Relaxed structures from a DFT study of these cases:
- a 2-atom In cluster on Ru(0001), with a quarter layer of O in hcp hollows (2×2)
- a single In adatom on Ru(0001), with a quarter layer of O in hcp hollows (2×2)
- a 3-atom In cluster on Ru(0001), with a quarter layer of O in hcp hollows (2×2)
- a 4-atom In cluster on Ru(0001), with a quarter layer of O in hcp hollows (2×2)
- a 5-atom In cluster on Ru(0001), with a quarter layer of O in hcp hollows (2×2)
- a 6-atom In cluster on Ru(0001), with a quarter layer of O in hcp hollows (2×2)

They can include metastable forms and reference structures, such as a clean host or a free molecule. Learned potentials proposed many of the starting structures, and made any amorphous part.

A slab (In5O4Ru64), relaxed in r2SCAN+rVV10 with the first 32 atoms held:
73
Lattice="10.788 0 0 -5.394 9.3427 0 0 0 26" pbc="T T F"
Ru -0.004 1.56 2
Ru 2.693 1.56 2
Ru 5.39 1.56 2
Ru 8.087 1.56 2
Ru -1.353 3.896 2
Ru 1.344 3.896 2
Ru 4.041 3.896 2
Ru 6.738 3.896 2
Ru -2.701 6.231 2
Ru -0.004 6.231 2
Ru 2.693 6.231 2
Ru 5.39 6.231 2
Ru -4.05 8.567 2
Ru -1.353 8.567 2
Ru 1.344 8.567 2
Ru 4.041 8.567 2
Ru 1.344 0.781 4.126
Ru 4.041 0.781 4.126
Ru 6.738 0.781 4.126
Ru 9.435 0.781 4.126
Ru -0.004 3.117 4.126
Ru 2.693 3.117 4.126
Ru 5.39 3.117 4.126
Ru 8.087 3.117 4.126
Ru -1.353 5.453 4.126
Ru 1.344 5.453 4.126
Ru 4.041 5.453 4.126
Ru 6.738 5.453 4.126
Ru -2.701 7.788 4.126
Ru -0.004 7.788 4.126
Ru 2.693 7.788 4.126
Ru 5.39 7.788 4.126
Ru 2.692 1.53 6.246
Ru -0.006 1.561 6.209
Ru 5.39 1.562 6.201
Ru 4.065 3.921 6.238
Ru -2.701 6.234 6.205
Ru 8.086 1.55 6.271
Ru -1.34 3.903 6.268
Ru 1.323 3.91 6.256
Ru 6.73 3.902 6.269
Ru -0.001 6.206 6.259
Ru 2.692 6.23 6.259
Ru 5.383 6.21 6.264
Ru -4.029 8.575 6.254
Ru -1.371 8.579 6.259
Ru 1.369 8.574 6.256
Ru 4.015 8.573 6.256
Ru 2.711 3.113 8.265
Ru -0.007 7.789 8.264
Ru 5.393 7.791 8.265
Ru 1.421 0.735 8.358
Ru 3.962 0.736 8.363
Ru 6.764 0.743 8.355
Ru 9.409 0.74 8.366
Ru 8.087 3.122 8.386
Ru 0.004 3.157 8.379
Ru 5.366 3.157 8.356
Ru 1.267 5.421 8.384
Ru 4.125 5.406 8.389
Ru 6.691 5.449 8.367
Ru -1.305 5.456 8.369
Ru -2.7 7.887 8.361
Ru 2.693 7.888 8.385
O 2.694 6.25 9.506
O 0.055 1.482 9.606
O 5.33 1.514 9.562
O -2.704 6.324 9.564
In 8.011 1.104 10.746
In -1.17 4.06 10.739
In 1.755 3.109 10.789
In 6.23 4.14 10.76
In 7.928 3.085 13.027

A slab (In5O4Ru64), relaxed in r2SCAN+rVV10 with the first 32 atoms held:
73
Lattice="10.788 0 0 -5.394 9.3427 0 0 0 26" pbc="T T F"
Ru -0.004 1.56 2
Ru 2.693 1.56 2
Ru 5.39 1.56 2
Ru 8.087 1.56 2
Ru -1.353 3.896 2
Ru 1.344 3.896 2
Ru 4.041 3.896 2
Ru 6.738 3.896 2
Ru -2.701 6.231 2
Ru -0.004 6.231 2
Ru 2.693 6.231 2
Ru 5.39 6.231 2
Ru -4.05 8.567 2
Ru -1.353 8.567 2
Ru 1.344 8.567 2
Ru 4.041 8.567 2
Ru 1.344 0.781 4.126
Ru 4.041 0.781 4.126
Ru 6.738 0.781 4.126
Ru 9.435 0.781 4.126
Ru -0.004 3.117 4.126
Ru 2.693 3.117 4.126
Ru 5.39 3.117 4.126
Ru 8.087 3.117 4.126
Ru -1.353 5.453 4.126
Ru 1.344 5.453 4.126
Ru 4.041 5.453 4.126
Ru 6.738 5.453 4.126
Ru -2.701 7.788 4.126
Ru -0.004 7.788 4.126
Ru 2.693 7.788 4.126
Ru 5.39 7.788 4.126
Ru -0.004 1.557 6.209
Ru 1.318 3.91 6.245
Ru 4.076 3.903 6.238
Ru -2.7 6.23 6.206
Ru 2.695 6.23 6.202
Ru 2.695 1.533 6.257
Ru 8.079 1.534 6.257
Ru 5.389 1.56 6.258
Ru -1.334 3.909 6.255
Ru 6.717 3.901 6.263
Ru -0.003 6.21 6.26
Ru 5.391 6.221 6.269
Ru -4.036 8.574 6.269
Ru -1.373 8.582 6.258
Ru 1.363 8.585 6.257
Ru 4.032 8.571 6.271
Ru 2.699 3.135 8.265
Ru 8.091 3.119 8.265
Ru -0.005 7.786 8.264
Ru 3.975 0.729 8.384
Ru 6.826 0.731 8.385
Ru 1.382 0.768 8.381
Ru 9.387 0.777 8.367
Ru -0.005 3.204 8.359
Ru 5.392 3.211 8.388
Ru -1.267 5.404 8.362
Ru 1.264 5.405 8.364
Ru 4.066 5.411 8.358
Ru 6.71 5.413 8.369
Ru -2.674 7.827 8.37
Ru 2.673 7.829 8.357
Ru 5.395 7.785 8.387
O 5.408 1.55 9.507
O -0.042 1.648 9.606
O -2.623 6.182 9.566
O 2.623 6.199 9.561
In -3.816 8.639 10.742
In 3.615 8.731 10.746
In 2.277 2.287 10.785
In 5.347 5.677 10.763
In 5.278 7.668 13.036

A slab (In5O4Ru64), relaxed in RPBE with the first 32 atoms held:
73
Lattice="10.788 0 0 -5.394 9.3427 0 0 0 26" pbc="T T F"
Ru -0.004 1.56 2
Ru 2.693 1.56 2
Ru 5.39 1.56 2
Ru 8.087 1.56 2
Ru -1.353 3.896 2
Ru 1.344 3.896 2
Ru 4.041 3.896 2
Ru 6.738 3.896 2
Ru -2.701 6.231 2
Ru -0.004 6.231 2
Ru 2.693 6.231 2
Ru 5.39 6.231 2
Ru -4.05 8.567 2
Ru -1.353 8.567 2
Ru 1.344 8.567 2
Ru 4.041 8.567 2
Ru 1.344 0.781 4.126
Ru 4.041 0.781 4.126
Ru 6.738 0.781 4.126
Ru 9.435 0.781 4.126
Ru -0.004 3.117 4.126
Ru 2.693 3.117 4.126
Ru 5.39 3.117 4.126
Ru 8.087 3.117 4.126
Ru -1.353 5.453 4.126
Ru 1.344 5.453 4.126
Ru 4.041 5.453 4.126
Ru 6.738 5.453 4.126
Ru -2.701 7.788 4.126
Ru -0.004 7.788 4.126
Ru 2.693 7.788 4.126
Ru 5.39 7.788 4.126
Ru 2.692 1.544 6.299
Ru 8.091 1.544 6.295
Ru -0.003 1.558 6.256
Ru 5.386 1.558 6.252
Ru -1.34 3.903 6.307
Ru 1.334 3.9 6.314
Ru 4.056 3.909 6.32
Ru 6.723 3.908 6.314
Ru -2.699 6.233 6.252
Ru -0.003 6.217 6.304
Ru 2.69 6.231 6.262
Ru 5.387 6.21 6.32
Ru -4.037 8.575 6.298
Ru -1.366 8.576 6.303
Ru 1.355 8.572 6.321
Ru 4.027 8.573 6.309
Ru 2.688 3.103 8.394
Ru 8.093 3.111 8.376
Ru -0.018 7.786 8.374
Ru 5.392 7.796 8.391
Ru 1.396 0.746 8.458
Ru 9.363 0.741 8.463
Ru 4.008 0.758 8.482
Ru 6.794 0.771 8.453
Ru 5.394 3.143 8.471
Ru -0.005 3.205 8.467
Ru -1.286 5.415 8.464
Ru 1.275 5.415 8.464
Ru 4.076 5.432 8.488
Ru 6.713 5.436 8.471
Ru -2.705 7.835 8.464
Ru 2.697 7.857 8.478
O -0.03 1.576 9.652
O -2.633 6.227 9.74
O 2.635 6.244 9.724
O 5.421 1.542 9.795
In 3.713 3.68 10.977
In 7.205 3.748 10.98
In 5.443 6.635 10.973
In 0.782 8.591 11.023
In 2.603 0.036 11.06

A slab (In5O4Ru64), relaxed in PBEsol with the first 32 atoms held:
73
Lattice="10.788 0 0 -5.394 9.3427 0 0 0 26" pbc="T T F"
Ru -0.004 1.56 2
Ru 2.693 1.56 2
Ru 5.39 1.56 2
Ru 8.087 1.56 2
Ru -1.353 3.896 2
Ru 1.344 3.896 2
Ru 4.041 3.896 2
Ru 6.738 3.896 2
Ru -2.701 6.231 2
Ru -0.004 6.231 2
Ru 2.693 6.231 2
Ru 5.39 6.231 2
Ru -4.05 8.567 2
Ru -1.353 8.567 2
Ru 1.344 8.567 2
Ru 4.041 8.567 2
Ru 1.344 0.781 4.126
Ru 4.041 0.781 4.126
Ru 6.738 0.781 4.126
Ru 9.435 0.781 4.126
Ru -0.004 3.117 4.126
Ru 2.693 3.117 4.126
Ru 5.39 3.117 4.126
Ru 8.087 3.117 4.126
Ru -1.353 5.453 4.126
Ru 1.344 5.453 4.126
Ru 4.041 5.453 4.126
Ru 6.738 5.453 4.126
Ru -2.701 7.788 4.126
Ru -0.004 7.788 4.126
Ru 2.693 7.788 4.126
Ru 5.39 7.788 4.126
Ru 2.691 1.535 6.235
Ru 8.082 1.544 6.249
Ru -0.008 1.561 6.208
Ru 5.39 1.556 6.206
Ru -1.337 3.905 6.245
Ru -2.698 6.232 6.2
Ru -0.005 6.206 6.243
Ru 2.687 6.238 6.209
Ru -1.369 8.58 6.25
Ru 1.363 8.579 6.243
Ru 1.33 3.907 6.25
Ru 4.057 3.913 6.258
Ru 6.717 3.903 6.262
Ru 5.387 6.213 6.264
Ru -4.041 8.577 6.26
Ru 4.035 8.572 6.266
Ru 3.984 0.767 8.345
Ru 2.68 3.103 8.286
Ru 8.1 3.109 8.283
Ru -0.008 3.211 8.347
Ru -1.289 5.411 8.345
Ru 1.263 5.411 8.344
Ru -2.687 7.814 8.344
Ru 0.012 7.785 8.266
Ru 5.393 7.794 8.348
Ru 6.803 0.739 8.351
Ru 9.35 0.738 8.354
Ru 1.397 0.773 8.361
Ru 5.379 3.144 8.369
Ru 4.069 5.436 8.364
Ru 6.72 5.433 8.364
Ru 2.689 7.883 8.352
O -0.059 1.608 9.493
O 2.597 6.281 9.515
O 5.405 1.497 9.578
O -2.625 6.2 9.589
In 3.673 3.716 10.717
In 7.042 3.683 10.716
In 5.277 6.267 10.742
In -0.927 8.305 10.737
In -3.889 8.753 10.743

A slab (In5O4Ru64), relaxed in RPBE with the first 32 atoms held:
73
Lattice="10.788 0 0 -5.394 9.3427 0 0 0 26" pbc="T T F"
Ru -0.004 1.56 2
Ru 2.693 1.56 2
Ru 5.39 1.56 2
Ru 8.087 1.56 2
Ru -1.353 3.896 2
Ru 1.344 3.896 2
Ru 4.041 3.896 2
Ru 6.738 3.896 2
Ru -2.701 6.231 2
Ru -0.004 6.231 2
Ru 2.693 6.231 2
Ru 5.39 6.231 2
Ru -4.05 8.567 2
Ru -1.353 8.567 2
Ru 1.344 8.567 2
Ru 4.041 8.567 2
Ru 1.344 0.781 4.126
Ru 4.041 0.781 4.126
Ru 6.738 0.781 4.126
Ru 9.435 0.781 4.126
Ru -0.004 3.117 4.126
Ru 2.693 3.117 4.126
Ru 5.39 3.117 4.126
Ru 8.087 3.117 4.126
Ru -1.353 5.453 4.126
Ru 1.344 5.453 4.126
Ru 4.041 5.453 4.126
Ru 6.738 5.453 4.126
Ru -2.701 7.788 4.126
Ru -0.004 7.788 4.126
Ru 2.693 7.788 4.126
Ru 5.39 7.788 4.126
Ru 5.39 1.562 6.244
Ru 2.692 1.538 6.292
Ru -0.006 1.562 6.255
Ru 8.087 1.553 6.317
Ru -1.342 3.899 6.325
Ru 1.327 3.905 6.311
Ru 4.058 3.914 6.293
Ru 6.734 3.901 6.317
Ru -2.701 6.23 6.25
Ru -0.003 6.211 6.308
Ru 2.693 6.23 6.292
Ru 5.384 6.215 6.318
Ru -4.033 8.573 6.304
Ru -1.367 8.576 6.305
Ru 1.364 8.572 6.308
Ru 4.021 8.571 6.311
Ru 2.706 3.115 8.362
Ru -0.007 7.788 8.353
Ru 5.393 7.789 8.358
Ru 1.411 0.74 8.455
Ru 3.97 0.742 8.456
Ru 9.407 0.746 8.466
Ru 6.758 0.751 8.45
Ru 5.373 3.147 8.455
Ru 8.083 3.118 8.461
Ru 0.008 3.153 8.503
Ru 1.283 5.428 8.477
Ru 4.109 5.413 8.493
Ru 6.701 5.447 8.47
Ru -1.31 5.454 8.474
Ru -2.7 7.874 8.455
Ru 2.692 7.871 8.484
O 0.051 1.469 9.745
O 5.328 1.509 9.717
O -2.7 6.33 9.721
O 2.689 6.258 9.684
In -1.247 4.025 10.938
In 7.975 0.961 10.959
In 1.898 3.333 11.012
In 6.077 4.199 10.966
In 7.803 3.035 13.393

A slab (In5O4Ru64), relaxed in PBEsol with the first 32 atoms held:
73
Lattice="10.788 0 0 -5.394 9.3427 0 0 0 26" pbc="T T F"
Ru -0.004 1.56 2
Ru 2.693 1.56 2
Ru 5.39 1.56 2
Ru 8.087 1.56 2
Ru -1.353 3.896 2
Ru 1.344 3.896 2
Ru 4.041 3.896 2
Ru 6.738 3.896 2
Ru -2.701 6.231 2
Ru -0.004 6.231 2
Ru 2.693 6.231 2
Ru 5.39 6.231 2
Ru -4.05 8.567 2
Ru -1.353 8.567 2
Ru 1.344 8.567 2
Ru 4.041 8.567 2
Ru 1.344 0.781 4.126
Ru 4.041 0.781 4.126
Ru 6.738 0.781 4.126
Ru 9.435 0.781 4.126
Ru -0.004 3.117 4.126
Ru 2.693 3.117 4.126
Ru 5.39 3.117 4.126
Ru 8.087 3.117 4.126
Ru -1.353 5.453 4.126
Ru 1.344 5.453 4.126
Ru 4.041 5.453 4.126
Ru 6.738 5.453 4.126
Ru -2.701 7.788 4.126
Ru -0.004 7.788 4.126
Ru 2.693 7.788 4.126
Ru 5.39 7.788 4.126
Ru 2.692 1.531 6.236
Ru -0.006 1.561 6.202
Ru 5.389 1.562 6.196
Ru 4.063 3.92 6.235
Ru -2.702 6.232 6.2
Ru 2.693 6.23 6.247
Ru -4.031 8.575 6.246
Ru -1.368 8.577 6.249
Ru 8.086 1.552 6.263
Ru -1.342 3.903 6.261
Ru 1.324 3.91 6.25
Ru 6.732 3.9 6.263
Ru -0.001 6.207 6.254
Ru 5.383 6.212 6.258
Ru 1.368 8.573 6.251
Ru 4.017 8.572 6.25
Ru 1.414 0.74 8.342
Ru 3.965 0.736 8.344
Ru 6.76 0.744 8.344
Ru 2.711 3.11 8.257
Ru 5.365 3.154 8.346
Ru -0.007 7.789 8.255
Ru 5.395 7.792 8.255
Ru -2.699 7.88 8.342
Ru 9.412 0.741 8.353
Ru 8.089 3.122 8.371
Ru 0.005 3.15 8.363
Ru 1.272 5.423 8.373
Ru 4.12 5.409 8.375
Ru -1.309 5.458 8.359
Ru 6.694 5.452 8.356
Ru 2.693 7.883 8.368
O 5.326 1.511 9.541
O -2.704 6.326 9.546
O 2.697 6.254 9.491
O 0.052 1.481 9.581
In 8.025 1.138 10.719
In -1.171 4.05 10.72
In 6.277 4.115 10.734
In 1.769 3.218 10.761
In 7.94 3.077 13.023

A slab (In6O4Ru64), relaxed in r2SCAN+rVV10 with the first 32 atoms held:
74
Lattice="10.788 0 0 -5.394 9.3427 0 0 0 26" pbc="T T F"
Ru -0.004 1.56 2
Ru 2.693 1.56 2
Ru 5.39 1.56 2
Ru 8.087 1.56 2
Ru -1.353 3.896 2
Ru 1.344 3.896 2
Ru 4.041 3.896 2
Ru 6.738 3.896 2
Ru -2.701 6.231 2
Ru -0.004 6.231 2
Ru 2.693 6.231 2
Ru 5.39 6.231 2
Ru -4.05 8.567 2
Ru -1.353 8.567 2
Ru 1.344 8.567 2
Ru 4.041 8.567 2
Ru 1.344 0.781 4.126
Ru 4.041 0.781 4.126
Ru 6.738 0.781 4.126
Ru 9.435 0.781 4.126
Ru -0.004 3.117 4.126
Ru 2.693 3.117 4.126
Ru 5.39 3.117 4.126
Ru 8.087 3.117 4.126
Ru -1.353 5.453 4.126
Ru 1.344 5.453 4.126
Ru 4.041 5.453 4.126
Ru 6.738 5.453 4.126
Ru -2.701 7.788 4.126
Ru -0.004 7.788 4.126
Ru 2.693 7.788 4.126
Ru 5.39 7.788 4.126
Ru 2.695 1.54 6.25
Ru -0.011 1.558 6.2
Ru 5.387 1.552 6.22
Ru -1.342 3.901 6.249
Ru -2.705 6.231 6.197
Ru -0.003 6.206 6.25
Ru 2.683 6.237 6.219
Ru -1.375 8.582 6.249
Ru 1.359 8.577 6.249
Ru 8.08 1.548 6.267
Ru 1.328 3.91 6.25
Ru 4.058 3.908 6.269
Ru 6.718 3.897 6.268
Ru 5.38 6.215 6.268
Ru -4.042 8.576 6.25
Ru 4.027 8.571 6.268
Ru 2.679 3.11 8.313
Ru 8.112 3.118 8.325
Ru -1.332 5.454 8.35
Ru 0 7.791 8.27
Ru 5.401 7.809 8.33
Ru 3.952 0.736 8.37
Ru 6.812 0.728 8.365
Ru 9.344 0.731 8.375
Ru 1.379 0.776 8.354
Ru 0.005 3.152 8.354
Ru 5.387 3.157 8.386
Ru 1.257 5.4 8.371
Ru 4.073 5.433 8.383
Ru 6.706 5.436 8.375
Ru -2.691 7.808 8.35
Ru 2.682 7.882 8.365
O 5.383 1.465 9.541
O 2.604 6.277 9.54
O -0.067 1.527 9.565
O -2.707 6.226 9.676
In 6.921 3.656 10.75
In 3.75 3.732 10.753
In -0.65 4.193 10.828
In 5.243 6.486 10.753
In -0.847 7.357 10.844
In -3.547 8.974 10.82

A slab (In6O4Ru64), relaxed in r2SCAN+rVV10 with the first 32 atoms held:
74
Lattice="10.788 0 0 -5.394 9.3427 0 0 0 26" pbc="T T F"
Ru -0.004 1.56 2
Ru 2.693 1.56 2
Ru 5.39 1.56 2
Ru 8.087 1.56 2
Ru -1.353 3.896 2
Ru 1.344 3.896 2
Ru 4.041 3.896 2
Ru 6.738 3.896 2
Ru -2.701 6.231 2
Ru -0.004 6.231 2
Ru 2.693 6.231 2
Ru 5.39 6.231 2
Ru -4.05 8.567 2
Ru -1.353 8.567 2
Ru 1.344 8.567 2
Ru 4.041 8.567 2
Ru 1.344 0.781 4.126
Ru 4.041 0.781 4.126
Ru 6.738 0.781 4.126
Ru 9.435 0.781 4.126
Ru -0.004 3.117 4.126
Ru 2.693 3.117 4.126
Ru 5.39 3.117 4.126
Ru 8.087 3.117 4.126
Ru -1.353 5.453 4.126
Ru 1.344 5.453 4.126
Ru 4.041 5.453 4.126
Ru 6.738 5.453 4.126
Ru -2.701 7.788 4.126
Ru -0.004 7.788 4.126
Ru 2.693 7.788 4.126
Ru 5.39 7.788 4.126
Ru 2.693 1.534 6.24
Ru -0.01 1.563 6.218
Ru 5.384 1.561 6.202
Ru 4.06 3.919 6.246
Ru -2.705 6.236 6.202
Ru 5.379 6.203 6.246
Ru -4.027 8.579 6.24
Ru 8.085 1.545 6.271
Ru -1.341 3.905 6.271
Ru 1.326 3.908 6.257
Ru 6.733 3.899 6.267
Ru -0.006 6.207 6.255
Ru 2.692 6.232 6.254
Ru -1.364 8.573 6.256
Ru 1.364 8.581 6.255
Ru 4.021 8.577 6.257
Ru 2.715 3.109 8.268
Ru -0.006 7.789 8.266
Ru 5.407 7.773 8.268
Ru 1.414 0.741 8.355
Ru 3.952 0.733 8.359
Ru 6.761 0.739 8.363
Ru 9.396 0.751 8.388
Ru 8.085 3.118 8.39
Ru 0.002 3.167 8.388
Ru 5.371 3.163 8.355
Ru 1.27 5.428 8.378
Ru 4.118 5.408 8.395
Ru 6.69 5.446 8.355
Ru -1.305 5.454 8.363
Ru -2.704 7.89 8.359
Ru 2.677 7.865 8.378
O 5.317 1.516 9.549
O 2.673 6.243 9.547
O -2.699 6.317 9.549
O 0.067 1.518 9.613
In 7.954 1.305 10.76
In 1.784 3.38 10.778
In -1.197 4.138 10.76
In 6.089 4.271 10.77
In 4.714 8.451 10.779
In 7.808 3.278 13.043

A slab (In6O4Ru64), relaxed in r2SCAN+rVV10 with the first 32 atoms held:
74
Lattice="10.788 0 0 -5.394 9.3427 0 0 0 26" pbc="T T F"
Ru -0.004 1.56 2
Ru 2.693 1.56 2
Ru 5.39 1.56 2
Ru 8.087 1.56 2
Ru -1.353 3.896 2
Ru 1.344 3.896 2
Ru 4.041 3.896 2
Ru 6.738 3.896 2
Ru -2.701 6.231 2
Ru -0.004 6.231 2
Ru 2.693 6.231 2
Ru 5.39 6.231 2
Ru -4.05 8.567 2
Ru -1.353 8.567 2
Ru 1.344 8.567 2
Ru 4.041 8.567 2
Ru 1.344 0.781 4.126
Ru 4.041 0.781 4.126
Ru 6.738 0.781 4.126
Ru 9.435 0.781 4.126
Ru -0.004 3.117 4.126
Ru 2.693 3.117 4.126
Ru 5.39 3.117 4.126
Ru 8.087 3.117 4.126
Ru -1.353 5.453 4.126
Ru 1.344 5.453 4.126
Ru 4.041 5.453 4.126
Ru 6.738 5.453 4.126
Ru -2.701 7.788 4.126
Ru -0.004 7.788 4.126
Ru 2.693 7.788 4.126
Ru 5.39 7.788 4.126
Ru 8.082 1.544 6.248
Ru 0.001 1.561 6.221
Ru 5.385 1.559 6.223
Ru -1.331 3.908 6.229
Ru 6.719 3.905 6.25
Ru -2.706 6.235 6.208
Ru 2.692 6.233 6.215
Ru 5.391 6.212 6.248
Ru 2.693 1.539 6.253
Ru 1.328 3.902 6.259
Ru 4.059 3.908 6.252
Ru -0.005 6.218 6.26
Ru -4.033 8.578 6.255
Ru -1.361 8.571 6.272
Ru 1.354 8.575 6.269
Ru 4.026 8.578 6.256
Ru 2.704 3.105 8.281
Ru 8.09 3.131 8.274
Ru 5.397 7.784 8.281
Ru 1.417 0.74 8.369
Ru 3.958 0.736 8.371
Ru 6.791 0.767 8.391
Ru 9.393 0.765 8.381
Ru -0.028 3.181 8.362
Ru 5.388 3.217 8.365
Ru -1.321 5.403 8.354
Ru 1.316 5.422 8.364
Ru 4.114 5.419 8.364
Ru 6.652 5.405 8.366
Ru -0.004 7.779 8.36
Ru 2.703 7.838 8.395
Ru -2.705 7.886 8.368
O 5.307 1.619 9.54
O -2.757 6.252 9.514
O 0.055 1.584 9.603
O 2.745 6.188 9.604
In 8.188 2.12 10.747
In 4.508 8.422 10.733
In 1.79 3.652 10.771
In -0.136 5.989 10.761
In 1.136 8.675 10.77
In 8.305 0.186 13.122

A slab (In6O4Ru64), relaxed in RPBE with the first 32 atoms held:
74
Lattice="10.788 0 0 -5.394 9.3427 0 0 0 26" pbc="T T F"
Ru -0.004 1.56 2
Ru 2.693 1.56 2
Ru 5.39 1.56 2
Ru 8.087 1.56 2
Ru -1.353 3.896 2
Ru 1.344 3.896 2
Ru 4.041 3.896 2
Ru 6.738 3.896 2
Ru -2.701 6.231 2
Ru -0.004 6.231 2
Ru 2.693 6.231 2
Ru 5.39 6.231 2
Ru -4.05 8.567 2
Ru -1.353 8.567 2
Ru 1.344 8.567 2
Ru 4.041 8.567 2
Ru 1.344 0.781 4.126
Ru 4.041 0.781 4.126
Ru 6.738 0.781 4.126
Ru 9.435 0.781 4.126
Ru -0.004 3.117 4.126
Ru 2.693 3.117 4.126
Ru 5.39 3.117 4.126
Ru 8.087 3.117 4.126
Ru -1.353 5.453 4.126
Ru 1.344 5.453 4.126
Ru 4.041 5.453 4.126
Ru 6.738 5.453 4.126
Ru -2.701 7.788 4.126
Ru -0.004 7.788 4.126
Ru 2.693 7.788 4.126
Ru 5.39 7.788 4.126
Ru -0.006 1.558 6.241
Ru 8.085 1.55 6.305
Ru 2.69 1.552 6.306
Ru 5.386 1.556 6.253
Ru -1.341 3.906 6.297
Ru 1.337 3.899 6.308
Ru 4.053 3.902 6.319
Ru 6.723 3.899 6.322
Ru -2.701 6.232 6.26
Ru -0.01 6.215 6.308
Ru 2.688 6.23 6.255
Ru 5.385 6.215 6.322
Ru -4.035 8.571 6.296
Ru -1.369 8.569 6.306
Ru 1.36 8.575 6.292
Ru 4.032 8.57 6.305
Ru 2.685 3.112 8.428
Ru 8.102 3.117 8.389
Ru 0 7.792 8.367
Ru 5.398 7.801 8.388
Ru 6.806 0.74 8.456
Ru 9.36 0.737 8.458
Ru 1.373 0.755 8.454
Ru 4.004 0.751 8.466
Ru -0.012 3.152 8.452
Ru 5.39 3.155 8.481
Ru -1.308 5.426 8.488
Ru 1.298 5.435 8.47
Ru 4.075 5.433 8.483
Ru 6.715 5.438 8.479
Ru -2.701 7.838 8.487
Ru 2.692 7.866 8.456
O -0.066 1.522 9.697
O 5.434 1.498 9.724
O 2.662 6.298 9.726
O -2.691 6.234 9.805
In 2.541 0.443 11.046
In 7.078 3.606 10.979
In 3.756 3.719 10.994
In 0.314 4.276 11.046
In 5.315 6.673 10.979
In -0.677 7.366 11.079

A slab (In6O4Ru64), relaxed in PBEsol with the first 32 atoms held:
74
Lattice="10.788 0 0 -5.394 9.3427 0 0 0 26" pbc="T T F"
Ru -0.004 1.56 2
Ru 2.693 1.56 2
Ru 5.39 1.56 2
Ru 8.087 1.56 2
Ru -1.353 3.896 2
Ru 1.344 3.896 2
Ru 4.041 3.896 2
Ru 6.738 3.896 2
Ru -2.701 6.231 2
Ru -0.004 6.231 2
Ru 2.693 6.231 2
Ru 5.39 6.231 2
Ru -4.05 8.567 2
Ru -1.353 8.567 2
Ru 1.344 8.567 2
Ru 4.041 8.567 2
Ru 1.344 0.781 4.126
Ru 4.041 0.781 4.126
Ru 6.738 0.781 4.126
Ru 9.435 0.781 4.126
Ru -0.004 3.117 4.126
Ru 2.693 3.117 4.126
Ru 5.39 3.117 4.126
Ru 8.087 3.117 4.126
Ru -1.353 5.453 4.126
Ru 1.344 5.453 4.126
Ru 4.041 5.453 4.126
Ru 6.738 5.453 4.126
Ru -2.701 7.788 4.126
Ru -0.004 7.788 4.126
Ru 2.693 7.788 4.126
Ru 5.39 7.788 4.126
Ru 2.698 1.54 6.246
Ru -0.008 1.557 6.196
Ru 5.388 1.551 6.213
Ru -1.341 3.899 6.242
Ru 1.331 3.909 6.247
Ru -2.703 6.23 6.187
Ru 0.001 6.206 6.242
Ru 2.685 6.234 6.212
Ru -4.042 8.574 6.244
Ru -1.371 8.583 6.242
Ru 1.36 8.575 6.243
Ru 8.082 1.549 6.258
Ru 4.058 3.904 6.265
Ru 6.721 3.895 6.259
Ru 5.381 6.217 6.259
Ru 4.031 8.568 6.26
Ru 1.374 0.776 8.344
Ru 0.005 3.144 8.343
Ru 2.681 3.109 8.306
Ru 8.113 3.117 8.313
Ru -1.335 5.457 8.33
Ru -2.687 7.8 8.33
Ru 0.002 7.79 8.26
Ru 5.403 7.808 8.321
Ru 3.959 0.737 8.362
Ru 6.809 0.731 8.35
Ru 9.351 0.733 8.356
Ru 5.392 3.151 8.374
Ru 1.265 5.403 8.363
Ru 4.071 5.437 8.371
Ru 6.712 5.436 8.353
Ru 2.684 7.875 8.35
O -0.069 1.525 9.544
O 5.39 1.468 9.525
O 2.611 6.279 9.525
O -2.708 6.224 9.646
In 3.777 3.744 10.723
In 6.952 3.703 10.729
In 5.305 6.475 10.731
In -0.58 4.274 10.792
In -0.808 7.388 10.825
In -3.475 8.971 10.787

A slab (In6O4Ru64), relaxed in RPBE with the first 32 atoms held:
74
Lattice="10.788 0 0 -5.394 9.3427 0 0 0 26" pbc="T T F"
Ru -0.004 1.56 2
Ru 2.693 1.56 2
Ru 5.39 1.56 2
Ru 8.087 1.56 2
Ru -1.353 3.896 2
Ru 1.344 3.896 2
Ru 4.041 3.896 2
Ru 6.738 3.896 2
Ru -2.701 6.231 2
Ru -0.004 6.231 2
Ru 2.693 6.231 2
Ru 5.39 6.231 2
Ru -4.05 8.567 2
Ru -1.353 8.567 2
Ru 1.344 8.567 2
Ru 4.041 8.567 2
Ru 1.344 0.781 4.126
Ru 4.041 0.781 4.126
Ru 6.738 0.781 4.126
Ru 9.435 0.781 4.126
Ru -0.004 3.117 4.126
Ru 2.693 3.117 4.126
Ru 5.39 3.117 4.126
Ru 8.087 3.117 4.126
Ru -1.353 5.453 4.126
Ru 1.344 5.453 4.126
Ru 4.041 5.453 4.126
Ru 6.738 5.453 4.126
Ru -2.701 7.788 4.126
Ru -0.004 7.788 4.126
Ru 2.693 7.788 4.126
Ru 5.39 7.788 4.126
Ru 5.389 1.56 6.245
Ru -2.701 6.231 6.245
Ru 2.695 1.542 6.29
Ru -0.008 1.562 6.265
Ru 8.092 1.55 6.325
Ru -1.342 3.896 6.325
Ru 1.331 3.904 6.31
Ru 4.055 3.912 6.302
Ru 6.736 3.897 6.313
Ru -0.005 6.213 6.301
Ru 2.695 6.23 6.283
Ru 5.382 6.212 6.302
Ru -4.033 8.574 6.29
Ru -1.362 8.572 6.303
Ru 1.359 8.577 6.3
Ru 4.028 8.574 6.311
Ru 2.708 3.113 8.367
Ru 6.71 5.445 8.45
Ru -0.006 7.789 8.35
Ru 5.401 7.777 8.367
Ru 1.407 0.745 8.456
Ru 3.964 0.741 8.455
Ru 6.757 0.745 8.455
Ru 9.402 0.746 8.508
Ru 5.382 3.146 8.451
Ru 8.084 3.119 8.47
Ru 0.009 3.164 8.507
Ru 1.289 5.437 8.466
Ru 4.101 5.418 8.521
Ru -1.312 5.454 8.456
Ru 2.679 7.845 8.466
Ru -2.705 7.876 8.455
O 0.069 1.518 9.749
O 5.319 1.508 9.713
O -2.692 6.319 9.713
O 2.649 6.256 9.743
In 7.881 1.307 10.961
In 1.954 3.632 11.006
In -1.235 4.198 10.96
In 5.834 4.419 10.96
In 4.568 8.169 11.004
In 7.698 3.344 13.359
